Relaxed structures from a DFT study of Ge on Ga's site in free-standing monolayer GaS

They can include metastable forms and reference structures, such as a clean host or a free molecule. Learned potentials proposed many of the starting structures, and made any amorphous part.

A slab (Ga71GeS72, charge -1), relaxed in r2SCAN+rVV10:
144
Lattice="21.4627 0 0 -10.7314 18.5873 0 0 0 21" pbc="T T F"
S 0 2.192 8.115
S 3.566 2.084 8.203
S 7.151 2.064 8.205
S 10.732 2.064 8.205
S 14.313 2.064 8.206
S 17.898 2.085 8.203
S -1.793 5.192 8.209
S 1.794 5.192 8.209
S 5.365 5.169 8.198
S 8.943 5.162 8.202
S 12.521 5.162 8.203
S 16.098 5.169 8.199
S -3.578 8.277 8.2
S 0.001 8.277 8.207
S 3.58 8.277 8.199
S 7.155 8.263 8.205
S 10.732 8.263 8.21
S 14.309 8.263 8.205
S -5.369 11.365 8.219
S -1.789 11.369 8.209
S 1.79 11.369 8.209
S 5.37 11.365 8.219
S 8.941 11.361 8.229
S 12.523 11.361 8.229
S -7.151 14.451 8.192
S -3.58 14.462 8.221
S 0.001 14.462 8.207
S 3.581 14.462 8.222
S 7.151 14.45 8.191
S -8.928 17.545 8.201
S -5.361 17.548 8.214
S 5.363 17.548 8.214
S 8.93 17.546 8.202
S -1.788 17.557 8.207
S 1.789 17.557 8.208
S 10.732 14.454 8.27
Ga 0.002 0.155 9.167
Ga 3.571 0.013 9.268
Ga 10.732 -0.001 9.281
Ga 17.893 0.013 9.268
Ga -1.783 3.13 9.318
Ga 1.784 3.13 9.317
Ga 5.355 3.101 9.277
Ga 8.939 3.095 9.276
Ga 12.525 3.095 9.277
Ga 16.109 3.101 9.278
Ga -3.578 6.212 9.28
Ga 0.001 6.21 9.292
Ga 3.58 6.212 9.28
Ga 7.15 6.194 9.276
Ga 10.732 6.194 9.277
Ga 14.314 6.195 9.276
Ga -5.365 9.297 9.282
Ga -1.789 9.302 9.282
Ga 1.79 9.301 9.282
Ga 5.366 9.297 9.282
Ga 8.94 9.293 9.287
Ga 12.524 9.293 9.287
Ga -7.153 12.415 9.297
Ga -3.578 12.396 9.288
Ga 0.001 12.398 9.283
Ga 3.58 12.396 9.288
Ga 7.155 12.414 9.297
Ga 10.732 12.383 9.316
Ga -8.948 15.498 9.342
Ga -5.391 15.48 9.291
Ga -1.789 15.493 9.284
Ga 1.79 15.493 9.284
Ga 5.391 15.48 9.292
Ga 8.947 15.498 9.339
Ga -3.582 18.585 9.283
Ga 3.584 18.585 9.284
Ge 10.732 17.499 11.22
Ga 3.555 0.018 11.7
Ga 17.909 0.018 11.7
Ga 5.341 3.095 11.713
Ga 8.936 3.091 11.713
Ga 12.528 3.091 11.714
Ga 16.123 3.095 11.714
Ga -3.564 6.198 11.714
Ga 0.001 6.194 11.732
Ga 3.566 6.198 11.714
Ga 7.146 6.187 11.712
Ga 10.732 6.187 11.714
Ga 14.318 6.187 11.713
Ga -5.357 9.285 11.717
Ga -1.787 9.296 11.72
Ga 1.789 9.296 11.72
Ga 5.359 9.285 11.717
Ga 8.937 9.281 11.723
Ga 12.527 9.281 11.723
Ga -7.139 12.389 11.741
Ga -3.574 12.392 11.724
Ga 0.001 12.396 11.72
Ga 3.576 12.392 11.725
Ga 7.141 12.39 11.742
Ga 10.732 12.359 11.75
Ga -5.382 15.475 11.736
Ga -1.786 15.492 11.719
Ga 1.788 15.492 11.72
Ga 5.384 15.475 11.737
Ga -3.589 18.583 11.72
Ga 0.001 18.585 11.718
Ga 3.591 18.583 11.721
Ga -1.685 3.058 11.764
Ga 1.686 3.057 11.763
Ga -8.899 15.42 11.771
Ga 8.903 15.421 11.768
S 0.001 2.077 12.838
S 3.565 2.072 12.779
S 7.146 2.066 12.784
S 10.732 2.065 12.786
S 14.318 2.066 12.784
S 17.898 2.072 12.78
S -1.798 5.185 12.785
S 1.8 5.184 12.784
S 5.361 5.163 12.785
S 8.941 5.157 12.784
S 12.523 5.157 12.785
S 16.103 5.163 12.785
S 7.148 8.248 12.791
S 10.732 8.249 12.791
S 14.316 8.248 12.792
S -3.574 8.265 12.793
S 0.001 8.275 12.792
S 3.576 8.265 12.793
S -5.35 11.34 12.797
S 5.352 11.34 12.798
S 8.928 11.332 12.808
S 12.536 11.332 12.808
S -1.784 11.363 12.795
S 1.785 11.363 12.795
S 10.732 14.402 12.828
S -3.566 14.459 12.793
S 0.001 14.461 12.795
S 3.568 14.459 12.794
S -8.952 17.554 12.754
S -5.381 17.555 12.783
S -1.79 17.557 12.793
S 1.791 17.557 12.793
S 5.382 17.555 12.784
S 8.954 17.555 12.753
S -7.093 14.401 12.885
S 7.096 14.402 12.884

A slab (Ga71GeS72, charge -1), relaxed in r2SCAN+rVV10:
144
Lattice="21.4627 0 0 -10.7314 18.5873 0 0 0 21" pbc="T T F"
S 0.007 2.189 7.769
S 8.838 17.485 7.763
S 14.28 2.07 7.934
S 17.87 2.075 7.893
S -1.808 5.222 7.911
S 16.079 5.185 7.933
S 5.307 17.543 7.912
S 7.129 2.058 8.024
S 10.704 2.066 7.985
S 5.357 5.142 8.02
S 1.802 5.176 7.978
S 8.928 5.162 8.002
S 12.5 5.174 7.97
S -3.593 8.296 7.961
S 0 8.282 7.967
S 3.582 8.261 7.995
S 7.153 8.261 8.01
S 10.724 8.273 8.002
S 14.294 8.284 7.984
S -5.384 11.397 8.009
S -1.803 11.378 7.996
S 1.784 11.362 7.985
S 5.369 11.355 7.995
S 8.957 11.376 8.018
S 12.514 11.383 8.022
S 3.56 14.447 7.966
S 7.15 14.439 7.977
S -3.613 14.478 8.045
S -0.024 14.461 7.996
S -1.831 17.552 8.01
S 1.751 17.551 7.963
S 3.57 1.995 8.115
S 10.789 14.496 8.112
S -7.209 14.523 8.164
S -9.056 17.619 8.158
S -5.451 17.569 8.164
Ga -1.77 3.117 8.929
Ga 7.15 18.561 8.929
Ga 14.286 0.001 9.012
Ga 21.149 0.178 8.975
Ga 1.744 3.088 9.032
Ga 12.507 3.1 9.033
Ga 16.09 3.102 8.982
Ga -3.589 6.217 9.011
Ga -0.01 6.202 9.02
Ga 14.3 6.205 9.033
Ga -1.795 9.302 9.046
Ga 1.779 15.491 9.046
Ga 5.356 15.495 9.019
Ga 8.93 15.533 9.028
Ga 7.127 0.003 9.126
Ga 5.348 3.081 9.126
Ga 8.921 3.093 9.079
Ga 3.572 6.194 9.076
Ga 7.141 6.19 9.083
Ga 10.72 6.202 9.063
Ga -5.375 9.319 9.055
Ga 1.787 9.296 9.057
Ga 5.362 9.296 9.076
Ga 8.941 9.307 9.082
Ga 12.513 9.314 9.077
Ga -3.59 12.406 9.093
Ga -0.005 12.395 9.064
Ga 3.575 12.393 9.056
Ga 7.154 12.397 9.075
Ga 10.738 12.414 9.123
Ga 14.293 12.412 9.124
Ga -1.808 15.493 9.094
Ga -0.026 18.583 9.057
Ga -5.379 15.497 9.2
Ga -8.976 15.611 9.312
Ga -7.278 18.554 9.314
Ga 14.325 0.001 11.448
Ga -1.767 3.07 11.364
Ga 16.1 3.096 11.416
Ga -3.571 6.185 11.447
Ge -10.562 18.503 11.414
Ga 7.2 18.583 11.364
Ga 1.77 3.063 11.478
Ga 8.935 3.095 11.516
Ga 12.523 3.098 11.47
Ga -0.011 6.182 11.457
Ga 3.571 6.182 11.511
Ga 7.144 6.19 11.52
Ga 10.727 6.198 11.5
Ga 14.31 6.193 11.469
Ga -5.351 9.279 11.491
Ga -1.782 9.28 11.483
Ga 1.791 9.286 11.493
Ga 5.364 9.296 11.513
Ga 8.942 9.304 11.519
Ga 12.519 9.301 11.515
Ga -3.562 12.379 11.532
Ga 0.013 12.385 11.501
Ga 3.586 12.395 11.493
Ga 7.165 12.406 11.51
Ga -1.769 15.483 11.532
Ga 1.805 15.491 11.484
Ga 5.375 15.507 11.457
Ga 8.969 15.526 11.474
Ga 0.021 18.582 11.492
Ga 5.352 3.071 11.559
Ga -7.124 12.357 11.551
Ga 10.749 12.414 11.557
Ga -5.332 15.47 11.634
Ga -3.533 18.578 11.553
Ga -8.862 15.604 11.791
Ga -7.218 18.458 11.792
S 17.898 2.059 12.441
S -0.046 2.029 12.49
S 14.324 2.069 12.519
S -1.797 5.137 12.501
S 1.763 5.145 12.545
S 16.102 5.148 12.518
S -3.565 8.233 12.549
S 7.162 14.49 12.543
S 1.822 17.559 12.55
S 5.391 17.576 12.5
S 8.968 17.615 12.487
S 3.546 2.081 12.625
S 7.171 2.069 12.622
S 10.748 2.066 12.561
S 5.359 5.164 12.601
S 8.946 5.166 12.583
S 12.526 5.16 12.552
S 0.003 8.242 12.551
S 14.316 8.246 12.56
S 3.572 8.257 12.579
S 7.152 8.262 12.587
S 10.731 8.256 12.583
S -5.328 11.307 12.604
S -1.762 11.333 12.576
S 12.526 11.342 12.62
S 1.802 11.352 12.569
S 5.369 11.367 12.578
S 8.939 11.363 12.6
S -3.512 14.419 12.642
S 0.036 14.448 12.576
S 3.597 14.465 12.551
S 10.702 14.472 12.623
S -1.725 17.549 12.605
S -7.078 14.348 12.678
S -5.236 17.543 12.68
S -8.528 17.31 13.237

A slab (Ga71GeS72, charge -1), relaxed in HSE06:
144
Lattice="21.5908 0 0 -10.7954 18.6982 0 0 0 21" pbc="T T F"
S 0 2.201 8.117
S 3.585 2.098 8.197
S 7.192 2.075 8.199
S 10.795 2.075 8.199
S 14.399 2.075 8.199
S 18.006 2.098 8.197
S -1.803 5.223 8.201
S 1.803 5.223 8.201
S 5.397 5.2 8.192
S 8.996 5.191 8.197
S 12.595 5.191 8.197
S 16.194 5.2 8.192
S -3.6 8.327 8.191
S 0 8.327 8.199
S 3.601 8.327 8.191
S 7.198 8.311 8.199
S 10.796 8.31 8.205
S 14.394 8.311 8.198
S -5.401 11.432 8.211
S -1.8 11.438 8.201
S 1.8 11.438 8.201
S 5.402 11.432 8.211
S 8.994 11.426 8.222
S 12.597 11.426 8.222
S -7.195 14.535 8.185
S -3.602 14.548 8.214
S 0 14.549 8.201
S 3.603 14.548 8.214
S 7.195 14.534 8.185
S -8.978 17.645 8.194
S 8.979 17.646 8.193
S -5.394 17.652 8.206
S -1.799 17.661 8.201
S 1.799 17.661 8.201
S 5.394 17.652 8.206
S 10.796 14.535 8.257
Ga 0 0.144 9.14
Ga 3.593 0.013 9.251
Ga 17.997 0.013 9.252
Ga 5.386 3.119 9.262
Ga 8.991 3.112 9.262
Ga 12.6 3.112 9.262
Ga 16.205 3.119 9.262
Ga -1.795 3.152 9.308
Ga 1.795 3.152 9.307
Ga -3.6 6.25 9.263
Ga 0 6.248 9.277
Ga 3.6 6.25 9.263
Ga 7.192 6.231 9.261
Ga 10.796 6.229 9.263
Ga 14.399 6.231 9.261
Ga 8.993 9.347 9.273
Ga 12.598 9.347 9.272
Ga -5.397 9.353 9.265
Ga -1.8 9.358 9.264
Ga 1.801 9.358 9.265
Ga 5.398 9.353 9.266
Ga -7.196 12.487 9.281
Ga -3.601 12.47 9.272
Ga 0 12.472 9.267
Ga 3.601 12.47 9.272
Ga 7.197 12.487 9.282
Ga 10.796 12.454 9.3
Ga -5.424 15.571 9.276
Ga -1.801 15.585 9.269
Ga 1.801 15.585 9.269
Ga 5.424 15.572 9.276
Ga 9.005 15.585 9.325
Ga 12.586 15.584 9.326
Ga -3.605 18.695 9.269
Ga 0 18.696 9.267
Ga 3.605 18.695 9.269
Ge 10.797 17.593 11.204
Ga 3.574 0.018 11.706
Ga 18.017 0.017 11.707
Ga 5.371 3.112 11.722
Ga 8.988 3.108 11.722
Ga 12.603 3.108 11.722
Ga 16.22 3.112 11.722
Ga -3.587 6.239 11.721
Ga 0 6.235 11.741
Ga 3.587 6.239 11.721
Ga 7.188 6.222 11.721
Ga 10.796 6.222 11.724
Ga 14.403 6.223 11.721
Ga -5.391 9.341 11.724
Ga 5.391 9.341 11.724
Ga 8.99 9.334 11.732
Ga 12.602 9.334 11.732
Ga -1.799 9.354 11.726
Ga 1.799 9.354 11.727
Ga -7.182 12.461 11.749
Ga -3.596 12.467 11.732
Ga 0 12.471 11.728
Ga 3.597 12.466 11.733
Ga 7.182 12.461 11.75
Ga -5.416 15.567 11.744
Ga -1.798 15.585 11.729
Ga 1.798 15.585 11.729
Ga 5.417 15.567 11.745
Ga -3.612 18.693 11.729
Ga 0 18.696 11.728
Ga 3.613 18.693 11.73
Ga -1.696 3.086 11.779
Ga 1.696 3.086 11.778
Ga 10.795 12.429 11.758
Ga 8.958 15.507 11.775
Ga 12.635 15.505 11.776
S -9.012 17.651 12.737
S 9.014 17.653 12.737
S 3.585 2.083 12.779
S 7.188 2.077 12.784
S 10.795 2.077 12.787
S 14.403 2.077 12.784
S 18.005 2.083 12.779
S -1.812 5.226 12.787
S 1.812 5.226 12.786
S 5.392 5.194 12.784
S 8.993 5.186 12.786
S 12.598 5.186 12.786
S 16.199 5.194 12.783
S -3.597 8.318 12.792
S 0 8.33 12.791
S 3.597 8.318 12.792
S 7.189 8.296 12.792
S 10.796 8.295 12.793
S 14.402 8.296 12.791
S -5.383 11.408 12.798
S -1.795 11.433 12.794
S 1.796 11.433 12.794
S 5.383 11.408 12.798
S 8.981 11.397 12.808
S 12.61 11.397 12.808
S -3.589 14.545 12.793
S 0 14.548 12.796
S 3.59 14.545 12.794
S 10.796 14.483 12.828
S -5.415 17.659 12.783
S -1.802 17.662 12.794
S 1.802 17.662 12.793
S 5.415 17.659 12.784
S 0 2.116 12.853
S -7.137 14.485 12.883
S 7.138 14.486 12.883

A slab (Ga71GeS72, charge -1), relaxed in HSE06:
144
Lattice="21.5908 0 0 -10.7954 18.6982 0 0 0 21" pbc="T T F"
S 0.004 2.191 7.763
S 8.899 17.599 7.76
S 14.365 2.082 7.914
S 17.975 2.088 7.875
S -1.817 5.248 7.896
S 12.574 5.206 7.949
S 16.175 5.216 7.914
S -3.612 8.344 7.941
S 0.002 8.328 7.948
S 3.584 14.533 7.948
S 5.343 17.648 7.897
S 1.764 17.655 7.941
S 7.171 2.07 8.007
S 10.767 2.078 7.965
S 1.812 5.201 7.962
S 5.39 5.17 8.002
S 8.981 5.193 7.983
S 3.605 8.308 7.977
S 7.197 8.31 7.991
S 10.789 8.324 7.982
S 14.38 8.334 7.964
S -1.812 11.444 7.976
S 1.797 11.428 7.965
S 5.403 11.423 7.976
S 9.013 11.445 8.001
S -5.414 11.462 7.989
S 12.589 11.453 8.006
S -0.021 14.545 7.976
S 7.197 14.528 7.961
S -3.632 14.563 8.027
S -1.838 17.656 7.99
S 3.59 2.004 8.101
S -7.249 14.607 8.148
S 10.855 14.586 8.1
S -9.101 17.719 8.146
S -5.48 17.673 8.148
Ga -1.783 3.133 8.907
Ga 7.191 18.675 8.906
Ga 14.371 0.001 8.984
Ga 21.298 0.168 8.963
Ga 1.755 3.103 9.012
Ga 12.581 3.12 9.004
Ga 16.185 3.121 8.955
Ga -0.008 6.237 8.996
Ga 3.594 6.229 9.049
Ga 10.784 6.239 9.035
Ga 14.384 6.243 9.004
Ga -3.611 6.253 8.984
Ga 1.799 9.349 9.029
Ga -5.406 9.373 9.027
Ga -1.804 9.356 9.018
Ga 5.396 9.351 9.048
Ga 12.588 9.371 9.05
Ga -0.003 12.467 9.036
Ga 3.598 12.466 9.028
Ga 7.199 12.472 9.048
Ga 1.791 15.583 9.018
Ga 5.39 15.586 8.995
Ga 8.985 15.627 9.01
Ga -0.024 18.694 9.027
Ga 7.174 0.001 9.098
Ga 5.379 3.097 9.101
Ga 8.974 3.111 9.05
Ga 7.184 6.226 9.055
Ga 8.995 9.363 9.055
Ga -7.21 12.485 9.098
Ga -3.609 12.479 9.065
Ga 10.803 12.491 9.1
Ga -1.816 15.585 9.065
Ga -5.409 15.588 9.175
Ga -9.023 15.7 9.296
Ga -7.314 18.662 9.296
Ga 14.407 0.001 11.444
Ga 18.027 0 11.365
Ga -1.785 3.091 11.365
Ga 16.193 3.117 11.414
Ga -3.594 6.223 11.444
Ge -10.644 18.615 11.433
Ga 1.778 3.08 11.481
Ga 8.989 3.113 11.512
Ga 12.596 3.117 11.465
Ga -0.011 6.217 11.457
Ga 3.591 6.218 11.509
Ga 7.186 6.227 11.517
Ga 10.791 6.235 11.495
Ga 14.394 6.231 11.464
Ga -5.382 9.333 11.487
Ga -1.791 9.334 11.479
Ga 1.803 9.341 11.49
Ga 5.396 9.35 11.509
Ga 8.995 9.361 11.516
Ga 12.594 9.357 11.511
Ga -7.162 12.427 11.548
Ga -3.58 12.45 11.528
Ga 0.015 12.457 11.496
Ga 3.608 12.468 11.489
Ga 7.207 12.48 11.508
Ga -1.776 15.574 11.528
Ga 1.817 15.583 11.479
Ga 5.407 15.599 11.457
Ga 9.019 15.621 11.48
Ga -3.548 18.687 11.549
Ga 0.022 18.692 11.487
Ga 5.384 3.089 11.559
Ga 10.813 12.49 11.558
Ga -5.359 15.56 11.633
Ga -8.904 15.692 11.798
Ga -7.248 18.563 11.798
S 17.998 2.074 12.436
S -0.056 2.049 12.484
S 10.812 2.078 12.547
S 14.406 2.082 12.506
S -1.811 5.172 12.491
S 1.774 5.176 12.537
S 12.6 5.191 12.538
S 16.196 5.181 12.505
S -3.586 8.282 12.537
S 0.004 8.292 12.54
S 14.402 8.296 12.547
S 3.617 14.55 12.539
S 7.201 14.574 12.536
S 1.831 17.663 12.537
S 5.414 17.682 12.491
S 8.999 17.722 12.484
S 3.568 2.092 12.617
S 7.216 2.08 12.609
S 5.391 5.196 12.59
S 9 5.197 12.57
S 3.594 8.306 12.567
S 7.194 8.312 12.575
S 10.795 8.306 12.57
S -5.356 11.371 12.593
S -1.77 11.399 12.563
S 1.814 11.419 12.556
S 5.4 11.434 12.566
S 8.991 11.431 12.59
S 12.602 11.409 12.609
S -3.527 14.502 12.631
S 0.039 14.532 12.563
S 10.767 14.561 12.616
S -1.73 17.652 12.593
S -7.111 14.425 12.67
S -5.253 17.644 12.671
S -8.539 17.394 13.24

A slab (Ga71GeS72, charge -2, net moment 1 μB), relaxed in r2SCAN+rVV10:
144
Lattice="21.4627 0 0 -10.7314 18.5873 0 0 0 21" pbc="T T F"
S -0.004 2.223 7.699
S 8.856 17.513 7.82
S 14.286 2.068 7.948
S 17.87 2.063 7.933
S -1.808 5.218 7.926
S 16.081 5.182 7.945
S 7.131 2.058 8.021
S 10.708 2.065 7.989
S 5.358 5.145 8.017
S 1.803 5.18 7.967
S 8.93 5.164 8.004
S 12.503 5.173 7.979
S -3.59 8.293 7.968
S 0.002 8.283 7.97
S 3.586 8.266 7.998
S 7.156 8.266 8.013
S 10.725 8.276 8.009
S 14.296 8.285 7.994
S -5.379 11.391 8.011
S -1.798 11.377 8.001
S 1.791 11.366 7.993
S 5.376 11.366 8.007
S 8.959 11.384 8.031
S 12.511 11.388 8.033
S -3.604 14.472 8.045
S -0.014 14.461 8.003
S 3.572 14.454 7.987
S 7.169 14.462 8.021
S 5.33 17.549 7.959
S -1.814 17.551 8.009
S 1.765 17.551 7.974
S 3.564 1.999 8.107
S 10.778 14.508 8.15
S -9.005 17.582 8.102
S -5.411 17.556 8.114
S -7.202 14.514 8.174
Ga 21.26 0.203 8.943
Ga -1.75 3.102 8.939
Ga 14.296 0 9.036
Ga 1.716 3.059 9.033
Ga 12.511 3.096 9.043
Ga 16.095 3.099 9.005
Ga -3.584 6.212 9.023
Ga 0.002 6.196 9.023
Ga 14.304 6.204 9.042
Ga 7.172 18.561 9.015
Ga 5.339 3.076 9.121
Ga 8.918 3.089 9.078
Ga 3.563 6.189 9.074
Ga 7.138 6.191 9.082
Ga 10.721 6.202 9.068
Ga -5.369 9.318 9.062
Ga -1.79 9.301 9.052
Ga 1.79 9.296 9.06
Ga 5.364 9.302 9.08
Ga 8.941 9.315 9.089
Ga 12.514 9.321 9.085
Ga -7.164 12.412 9.131
Ga -3.587 12.407 9.097
Ga -0.001 12.396 9.071
Ga 3.581 12.398 9.07
Ga 7.161 12.412 9.096
Ga 10.737 12.426 9.145
Ga -1.804 15.494 9.095
Ga 1.786 15.492 9.06
Ga 5.367 15.5 9.061
Ga 8.946 15.573 9.111
Ga -3.605 18.58 9.119
Ga -0.018 18.58 9.063
Ga -5.373 15.511 9.196
Ga -8.972 15.621 9.333
Ga -7.263 18.547 9.297
Ge 0.472 0.017 11.286
Ga -1.746 3.041 11.382
Ga 16.105 3.087 11.437
Ga 1.731 3.015 11.467
Ga 8.927 3.088 11.515
Ga 12.523 3.092 11.479
Ga -3.565 6.176 11.457
Ga 0.003 6.173 11.462
Ga 3.557 6.173 11.511
Ga 7.138 6.19 11.518
Ga 10.726 6.197 11.504
Ga 14.313 6.192 11.478
Ga -5.345 9.279 11.498
Ga -1.78 9.279 11.488
Ga 1.79 9.284 11.498
Ga 5.361 9.296 11.516
Ga 8.94 9.311 11.526
Ga 12.519 9.307 11.522
Ga -3.565 12.386 11.535
Ga 0.011 12.386 11.507
Ga 3.585 12.396 11.507
Ga 7.162 12.416 11.531
Ga -1.777 15.486 11.534
Ga 1.802 15.491 11.498
Ga 5.38 15.507 11.5
Ga 7.253 18.543 11.46
Ga -3.568 18.564 11.549
Ga 0.012 18.577 11.497
Ga 3.592 18.582 11.469
Ga 5.34 3.065 11.554
Ga -7.12 12.359 11.556
Ga 10.745 12.428 11.576
Ga -5.345 15.504 11.633
Ga 8.966 15.608 11.56
Ga -8.885 15.621 11.817
Ga -7.362 18.498 11.755
S -0.051 2.014 12.525
S 14.317 2.07 12.535
S 17.895 2.069 12.464
S -1.79 5.131 12.498
S 1.766 5.149 12.55
S 16.101 5.151 12.53
S 5.37 17.577 12.533
S 3.539 2.097 12.621
S 7.165 2.065 12.612
S 10.741 2.065 12.564
S 5.358 5.166 12.595
S 8.943 5.164 12.581
S 12.524 5.16 12.556
S -3.562 8.23 12.556
S 0.002 8.243 12.553
S 14.317 8.248 12.565
S 3.572 8.254 12.577
S 7.151 8.261 12.588
S 10.73 8.255 12.586
S -5.324 11.304 12.61
S -1.766 11.335 12.579
S 1.798 11.35 12.575
S 12.529 11.342 12.629
S 5.363 11.359 12.588
S 8.937 11.36 12.615
S -3.521 14.426 12.637
S 0.028 14.447 12.581
S 3.584 14.46 12.572
S 7.151 14.473 12.577
S -1.738 17.551 12.601
S 1.808 17.558 12.562
S 8.936 17.6 12.627
S -7.074 14.346 12.67
S 10.702 14.468 12.65
S -5.268 17.56 12.67
S -8.492 17.27 13.301

A slab (Ga71GeS72, charge -2, net moment 1 μB), relaxed in r2SCAN+rVV10:
144
Lattice="21.4627 0 0 -10.7314 18.5873 0 0 0 21" pbc="T T F"
S 0 2.187 8.112
S 3.567 2.08 8.204
S 7.15 2.06 8.2
S 10.735 2.062 8.203
S 14.313 2.061 8.202
S 17.899 2.083 8.201
S -1.795 5.187 8.205
S 1.793 5.189 8.211
S 5.366 5.164 8.195
S 8.945 5.158 8.206
S 12.52 5.156 8.199
S 16.096 5.167 8.2
S -3.582 8.274 8.194
S -0.001 8.276 8.204
S 3.58 8.274 8.196
S 7.158 8.259 8.205
S 10.731 8.257 8.207
S 14.308 8.26 8.203
S -5.372 11.359 8.214
S -1.789 11.367 8.205
S 1.789 11.364 8.205
S 5.37 11.362 8.219
S 8.941 11.354 8.227
S 12.523 11.357 8.233
S -7.152 14.446 8.185
S 7.152 14.445 8.19
S -3.578 14.457 8.219
S -0.001 14.458 8.204
S 3.582 14.461 8.218
S -8.926 17.541 8.199
S -5.358 17.542 8.216
S 5.362 17.545 8.213
S 8.93 17.545 8.201
S -1.787 17.551 8.203
S 1.789 17.554 8.206
S 10.732 14.451 8.27
Ga 0.004 0.15 9.167
Ga 3.574 0.006 9.267
Ga 7.158 -0.002 9.284
Ga 10.725 -0.001 9.284
Ga 17.888 0.011 9.268
Ga -1.782 3.128 9.315
Ga 1.782 3.125 9.317
Ga 5.358 3.098 9.275
Ga 8.936 3.083 9.279
Ga 12.526 3.092 9.275
Ga 16.104 3.097 9.278
Ga -3.578 6.213 9.278
Ga -0.008 6.21 9.291
Ga 3.586 6.211 9.278
Ga 7.146 6.19 9.278
Ga 10.739 6.194 9.28
Ga 14.302 6.194 9.279
Ga -5.365 9.296 9.28
Ga -1.798 9.297 9.281
Ga 1.79 9.299 9.277
Ga 5.366 9.289 9.283
Ga 8.943 9.288 9.287
Ga 12.518 9.281 9.29
Ga -7.149 12.414 9.298
Ga -3.587 12.388 9.29
Ga 0.003 12.398 9.282
Ga 3.572 12.395 9.288
Ga 7.16 12.409 9.299
Ga 10.726 12.379 9.319
Ga -8.943 15.491 9.337
Ga -5.393 15.466 9.293
Ga -1.789 15.489 9.282
Ga 1.785 15.485 9.285
Ga 5.391 15.476 9.29
Ga 8.944 15.489 9.34
Ga 3.582 18.585 9.284
Ge 10.732 17.492 11.221
Ga 3.558 0.011 11.697
Ga 17.904 0.015 11.698
Ga 5.344 3.092 11.712
Ga 8.934 3.078 11.711
Ga 12.529 3.088 11.714
Ga 16.119 3.089 11.71
Ga -3.563 6.2 11.71
Ga -0.007 6.194 11.727
Ga 3.572 6.198 11.71
Ga 7.143 6.182 11.71
Ga 10.74 6.187 11.713
Ga 14.308 6.186 11.709
Ga -5.357 9.283 11.716
Ga -1.796 9.291 11.714
Ga 1.789 9.294 11.718
Ga 5.36 9.275 11.713
Ga 8.94 9.275 11.725
Ga 12.523 9.267 11.72
Ga -7.134 12.388 11.74
Ga -3.583 12.384 11.719
Ga 0.003 12.395 11.717
Ga 3.569 12.39 11.721
Ga 7.146 12.384 11.739
Ga 10.727 12.352 11.748
Ga -5.385 15.46 11.733
Ga -1.786 15.489 11.719
Ga 1.783 15.483 11.716
Ga 5.384 15.471 11.736
Ga -3.581 18.583 11.718
Ga -0.006 18.585 11.715
Ga 3.589 18.583 11.718
Ga -1.685 3.055 11.764
Ga 1.686 3.052 11.762
Ga -8.899 15.417 11.768
Ga 8.901 15.405 11.766
S 0 2.076 12.842
S 3.567 2.067 12.776
S 7.145 2.062 12.787
S 10.736 2.063 12.789
S 14.318 2.063 12.786
S 17.9 2.069 12.779
S -1.8 5.181 12.783
S 1.8 5.183 12.777
S 5.361 5.158 12.786
S 8.943 5.152 12.782
S 12.523 5.151 12.79
S 16.103 5.16 12.78
S 7.15 8.243 12.792
S 10.731 8.243 12.798
S 14.318 8.244 12.794
S -3.577 8.262 12.794
S 0 8.274 12.789
S 3.575 8.262 12.793
S -5.352 11.333 12.801
S 5.352 11.335 12.795
S 8.929 11.325 12.811
S 12.537 11.325 12.804
S -1.784 11.36 12.794
S 1.785 11.358 12.795
S 10.736 14.397 12.83
S -3.564 14.453 12.793
S -0.001 14.457 12.797
S 3.569 14.456 12.794
S -5.377 17.547 12.779
S 8.951 17.546 12.752
S -8.949 17.55 12.754
S -1.789 17.551 12.795
S 1.792 17.553 12.792
S 5.381 17.55 12.783
S -7.096 14.397 12.888
S 7.094 14.396 12.885
